Relaxed point defects in WTi4C5 (I4/m)

Each is one defect in a periodic cell, named by the atoms that it adds and removes. Nearby atoms may have rearranged, and its site needn't be the most stable one. Unless it was free, the lattice is the bulk crystal's, which may come from another functional.

One C vacancy (C39Ti32W8), relaxed in r2SCAN:
79
Lattice="-6.8407 6.8407 0 -6.8407 -6.8407 0 6.8407 0 8.6404" pbc="T T T"
C -7.521 -4.798 0
Ti -5.508 -3.983 0
C -10.268 -3.4 0
Ti -8.211 -2.744 0
C -6.149 -2.065 0
Ti -10.905 -1.452 0
Ti -4.074 -1.346 0
C -8.904 -0.68 0
C -2.037 -0.686 0
W -6.821 -0.017 0
W -0.131 -0.04 0
C -4.789 0.694 0
Ti -9.459 1.402 0
Ti -2.769 1.393 0
C -7.541 2.048 0
Ti -5.482 2.738 0
C -10.266 3.41 0
Ti -8.202 4.081 0
C -6.145 4.814 0
W -3.43 -3.449 2.139
C 0.006 0.004 2.143
C -9.584 1.364 2.148
Ti -0.656 2.052 2.147
Ti -6.168 4.8 2.15
C -5.468 -4.118 2.15
C -8.217 -2.732 2.165
C -1.371 -2.734 2.165
Ti -6.175 -2.044 2.176
C -4.109 -1.367 2.16
Ti -8.915 -0.66 2.152
Ti -2.061 -0.668 2.185
C -6.837 -0.001 2.16
Ti -4.78 0.667 2.166
C -2.739 1.373 2.165
Ti -7.49 2.059 2.182
C -5.47 2.729 2.166
W -3.426 3.42 2.186
C -4.114 5.483 2.152
Ti -4.781 -6.172 2.26
Ti -2.736 -5.465 4.33
Ti -5.485 -4.074 4.323
C -3.419 -3.418 4.322
Ti -1.365 -2.755 4.318
C -6.155 -2.053 4.317
C 0.685 -2.053 4.323
Ti -4.078 -1.376 4.309
C -8.888 -0.692 4.322
C -2.047 -0.692 4.318
W -6.855 -0.014 4.321
W -0.014 -0.014 4.319
C -4.791 0.683 4.342
C 2.049 0.683 4.299
Ti -2.736 1.376 4.311
C -7.535 2.05 4.318
C -0.694 2.05 4.322
Ti -5.485 2.766 4.317
C -3.419 3.422 4.319
Ti -1.365 4.085 4.323
Ti -4.078 5.465 4.332
Ti -4.781 0.669 6.38
C -2.739 -5.468 6.475
Ti -0.656 -4.789 6.493
W -3.426 -3.42 6.454
C -1.376 -2.732 6.476
Ti -6.168 -2.041 6.49
Ti 0.665 -2.044 6.465
C -4.114 -1.358 6.488
C 2.732 -1.367 6.48
Ti -2.074 -0.66 6.489
C -6.835 0.004 6.497
C 0.004 -0.001 6.481
Ti 2.061 0.667 6.475
C -2.743 1.364 6.492
Ti -0.649 2.059 6.459
C -5.468 2.723 6.49
C 1.371 2.729 6.475
W -3.43 3.392 6.502
C -1.371 4.107 6.476
Ti -2.061 6.173 6.456
